Relaxed structures: R-3m CuAlO2(01-12) on F-43m CuBr(110)

4 cells of CuAlO2(01-12) on 3 of CuBr(110), with [2-1-10] along [001]; the film is strained by +1.4% and −0.8% in the plane and −0.2% along its normal. The learned potential PET-MAD placed the film on the substrate, for up to three pairs of terminations. DFT then relaxed up to 6 Å on each side of the interface, with the rest of the substrate held and the rest of the film rigid, and the same atoms of each slab alone.

The interface (32 Al, 36 Br, 68 Cu and 64 O atoms), relaxed in r2SCAN+rVV10:
200
Lattice="0 5.6236 0 -11.9295 0 0 0 0 56" pbc="T T F"
Br -11.907 3.847 7.219
Br -7.931 3.847 7.219
Br -3.954 3.847 7.219
Cu -9.917 3.304 8.484
Cu -5.941 3.304 8.484
Cu -1.964 3.304 8.484
Cu -11.912 5.019 9.262
Cu -7.935 5.019 9.262
Cu -3.959 5.019 9.262
Br -9.926 1.003 9.364
Br -5.949 1.003 9.364
Br -1.973 1.003 9.364
Cu -9.937 2.685 11.044
Cu -5.96 2.685 11.044
Cu -1.984 2.685 11.044
Br -11.924 4.041 11.466
Br -7.948 4.041 11.466
Br -3.971 4.041 11.466
Cu -7.953 0 13.297
Cu -3.977 0 13.297
Cu 0 0 13.297
Br -9.941 1.406 13.297
Br -5.965 1.406 13.297
Br -1.988 1.406 13.297
Cu -9.941 2.812 15.285
Cu -5.965 2.812 15.285
Cu -1.988 2.812 15.285
Br -7.953 4.218 15.285
Br -3.977 4.218 15.285
Br 0 4.218 15.285
Cu -7.953 0 17.273
Cu -3.977 0 17.273
Cu 0 0 17.273
Br -9.941 1.406 17.273
Br -5.965 1.406 17.273
Br -1.988 1.406 17.273
Cu -9.941 2.812 19.262
Cu -5.965 2.812 19.262
Cu -1.988 2.812 19.262
Br -7.953 4.218 19.262
Br -3.977 4.218 19.262
Br 0 4.218 19.262
Cu -7.953 0 21.25
Cu -3.977 0 21.25
Cu 0 0 21.25
Br -9.941 1.406 21.25
Br -5.965 1.406 21.25
Br -1.988 1.406 21.25
Cu -9.941 2.812 23.238
Cu -5.965 2.812 23.238
Cu -1.988 2.812 23.238
Br -7.953 4.218 23.238
Br -3.977 4.218 23.238
Br 0 4.218 23.238
Br -10.101 1.248 25.051
Br -5.856 1.294 25.109
Cu -7.983 0.133 25.258
Br -2.005 1.427 25.301
Cu -3.878 5.417 25.369
Cu -0.221 5.422 25.375
Br -7.849 3.953 26.9
Cu -5.603 2.825 26.974
Cu -9.756 2.465 27.057
Br -11.78 4.061 27.343
Cu -1.931 2.721 27.408
Br -3.817 4.264 27.476
Cu -8.231 0.457 27.787
Br -6.219 1.34 28.808
Br -9.845 1.414 29.181
Br -1.917 1.201 29.321
Cu -11.538 5.185 29.387
Cu -4.15 0.457 29.598
O -11.542 5.408 31.36
O -5.513 5.444 31.421
O -11.536 2.631 31.453
O -5.523 2.655 31.48
Al -6.56 1.244 31.925
Al -0.668 1.233 31.896
Cu -9.716 2.643 31.888
Cu -3.737 2.632 31.896
Cu -9.699 5.415 31.867
Cu -3.726 5.405 31.936
Al -6.545 4.042 31.969
Al -0.622 4.008 31.987
O -7.855 2.643 32.273
O -1.915 2.637 32.327
O -7.837 5.445 32.255
O -1.887 5.417 32.319
O -6.308 1.226 33.77
O -0.342 1.211 33.751
O -6.305 4.047 33.794
O -0.331 4.034 33.8
Cu -10.461 1.222 34.21
Cu -4.498 1.226 34.247
Al -7.493 2.633 34.206
Al -1.522 2.621 34.222
Cu -10.449 4.033 34.232
Al -1.516 5.441 34.225
Al -7.489 5.45 34.211
Cu -4.493 4.036 34.257
O -8.661 1.226 34.691
O -2.692 1.22 34.706
O -8.653 4.042 34.695
O -2.688 4.034 34.709
O -7.053 2.629 36.065
O -1.085 2.624 36.07
O -7.053 5.445 36.069
O -1.085 5.442 36.073
Al -8.223 1.225 36.565
Al -2.258 1.225 36.565
Cu -11.205 2.628 36.563
Cu -5.24 2.628 36.563
Al -8.223 4.036 36.565
Al -2.258 4.036 36.565
Cu -11.205 5.44 36.563
Cu -5.24 5.44 36.563
O -9.395 2.64 37.077
O -3.43 2.64 37.077
O -9.395 5.451 37.077
O -3.43 5.451 37.077
O -7.744 1.217 38.407
O -1.779 1.217 38.407
O -7.744 4.029 38.407
O -1.779 4.029 38.407
Cu -11.898 1.222 38.916
Cu -5.933 1.222 38.916
Al -8.916 2.631 38.917
Al -2.951 2.631 38.917
Cu -11.898 4.034 38.916
Cu -5.933 4.034 38.916
Al -8.916 5.442 38.917
Al -2.951 5.442 38.917
O -10.087 1.234 39.43
O -4.123 1.234 39.43
O -10.087 4.045 39.43
O -4.123 4.045 39.43
O -8.437 2.623 40.759
O -2.472 2.623 40.759
O -8.437 5.435 40.759
O -2.472 5.435 40.759
Al -9.609 1.225 41.27
Al -3.644 1.225 41.27
Cu -6.625 2.628 41.269
Cu -0.661 2.628 41.269
Al -9.609 4.036 41.27
Al -3.644 4.036 41.27
Cu -6.625 5.44 41.269
Cu -0.661 5.44 41.269
O -10.78 2.64 41.782
O -4.816 2.64 41.782
O -10.78 5.451 41.782
O -4.816 5.451 41.782
O -9.129 1.217 43.112
O -3.165 1.217 43.112
O -9.129 4.029 43.112
O -3.165 4.029 43.112
Cu -7.318 1.222 43.621
Cu -1.354 1.222 43.621
Al -10.302 2.631 43.623
Al -4.337 2.631 43.623
Cu -7.318 4.034 43.621
Cu -1.354 4.034 43.621
Al -10.302 5.442 43.623
Al -4.337 5.442 43.623
O -11.472 1.225 44.117
O -5.508 1.225 44.117
O -11.472 4.037 44.117
O -5.508 4.037 44.117
O -9.877 2.63 45.493
O -3.912 2.63 45.493
O -9.877 5.441 45.493
O -3.912 5.441 45.493
Cu -8.078 2.627 45.948
Cu -2.113 2.627 45.948
Cu -8.078 5.439 45.948
Cu -2.113 5.439 45.948
Al -11.044 1.225 45.976
Al -5.079 1.225 45.976
Al -11.044 4.036 45.976
Al -5.079 4.036 45.976
O -6.267 2.63 46.396
O -0.302 2.63 46.396
O -6.267 5.442 46.396
O -0.302 5.442 46.396
O -10.7 1.224 47.921
O -4.736 1.224 47.921
O -10.7 4.036 47.921
O -4.736 4.036 47.921
Al -6.045 2.631 48.234
Al -0.081 2.631 48.234
Al -6.045 5.443 48.234
Al -0.081 5.443 48.234
Cu -8.85 1.222 48.313
Cu -2.885 1.222 48.313
Cu -8.85 4.033 48.313
Cu -2.885 4.033 48.313
O -7.046 1.225 48.774
O -1.081 1.225 48.774
O -7.046 4.037 48.774
O -1.081 4.037 48.774

The strained slab of R-3m CuAlO2(01-12) alone (32 Al, 32 Cu and 64 O atoms), relaxed in r2SCAN+rVV10:
128
Lattice="0 5.6236 0 -11.9295 0 0 0 0 30.72" pbc="T T F"
O -11.505 2.633 6.684
O -5.54 2.633 6.684
O -11.505 5.445 6.684
O -5.54 5.445 6.684
Al -6.535 1.227 7.228
Al -0.571 1.227 7.228
Cu -9.705 2.633 7.16
Cu -3.74 2.633 7.16
Al -6.535 4.039 7.228
Al -0.571 4.039 7.228
Cu -9.705 5.445 7.16
Cu -3.74 5.445 7.16
O -7.851 2.633 7.538
O -1.886 2.633 7.538
O -7.851 5.445 7.538
O -1.886 5.445 7.538
O -6.312 1.228 9.056
O -0.347 1.228 9.056
O -6.312 4.039 9.056
O -0.347 4.039 9.056
Cu -10.467 1.228 9.514
Cu -4.503 1.228 9.514
Al -7.502 2.634 9.477
Al -1.537 2.634 9.477
Cu -10.467 4.039 9.514
Cu -4.503 4.039 9.514
Al -7.502 5.446 9.477
Al -1.537 5.446 9.477
O -8.665 1.228 9.961
O -2.7 1.228 9.961
O -8.665 4.04 9.961
O -2.7 4.04 9.961
O -7.065 2.633 11.333
O -1.101 2.633 11.333
O -7.065 5.445 11.333
O -1.101 5.445 11.333
Al -8.236 1.228 11.83
Al -2.272 1.228 11.83
Cu -11.218 2.632 11.828
Cu -5.253 2.632 11.828
Al -8.236 4.04 11.83
Al -2.272 4.04 11.83
Cu -11.218 5.444 11.828
Cu -5.253 5.444 11.828
O -9.408 2.643 12.342
O -3.443 2.643 12.342
O -9.408 5.455 12.342
O -3.443 5.455 12.342
O -7.757 1.221 13.672
O -1.792 1.221 13.672
O -7.757 4.033 13.672
O -1.792 4.033 13.672
Cu -11.911 1.226 14.181
Cu -5.946 1.226 14.181
Al -8.929 2.634 14.183
Al -2.964 2.634 14.183
Cu -11.911 4.038 14.181
Cu -5.946 4.038 14.181
Al -8.929 5.446 14.183
Al -2.964 5.446 14.183
O -10.101 1.238 14.695
O -4.136 1.238 14.695
O -10.101 4.049 14.695
O -4.136 4.049 14.695
O -8.45 2.627 16.024
O -2.485 2.627 16.024
O -8.45 5.439 16.024
O -2.485 5.439 16.024
Al -9.622 1.228 16.535
Al -3.657 1.228 16.535
Cu -6.639 2.632 16.534
Cu -0.674 2.632 16.534
Al -9.622 4.04 16.535
Al -3.657 4.04 16.535
Cu -6.639 5.444 16.534
Cu -0.674 5.444 16.534
O -10.793 2.643 17.047
O -4.829 2.643 17.047
O -10.793 5.455 17.047
O -4.829 5.455 17.047
O -9.143 1.221 18.377
O -3.178 1.221 18.377
O -9.143 4.033 18.377
O -3.178 4.033 18.377
Cu -7.331 1.226 18.886
Cu -1.367 1.226 18.886
Al -10.315 2.634 18.888
Al -4.35 2.634 18.888
Cu -7.331 4.038 18.886
Cu -1.367 4.038 18.886
Al -10.315 5.446 18.888
Al -4.35 5.446 18.888
O -11.485 1.229 19.382
O -5.521 1.229 19.382
O -11.485 4.041 19.382
O -5.521 4.041 19.382
O -9.89 2.633 20.759
O -3.925 2.633 20.759
O -9.89 5.445 20.759
O -3.925 5.445 20.759
Al -11.057 1.228 21.241
Al -5.092 1.228 21.241
Cu -8.091 2.631 21.213
Cu -2.126 2.631 21.213
Al -11.057 4.04 21.241
Al -5.092 4.04 21.241
Cu -8.091 5.443 21.213
Cu -2.126 5.443 21.213
O -6.28 2.634 21.661
O -0.315 2.634 21.661
O -6.28 5.446 21.661
O -0.315 5.446 21.661
O -10.713 1.228 23.186
O -4.749 1.228 23.186
O -10.713 4.039 23.186
O -4.749 4.039 23.186
Al -6.059 2.635 23.499
Al -0.094 2.635 23.499
Al -6.059 5.447 23.499
Al -0.094 5.447 23.499
Cu -8.863 1.225 23.578
Cu -2.898 1.225 23.578
Cu -8.863 4.037 23.578
Cu -2.898 4.037 23.578
O -7.059 1.229 24.039
O -1.094 1.229 24.039
O -7.059 4.04 24.039
O -1.094 4.04 24.039
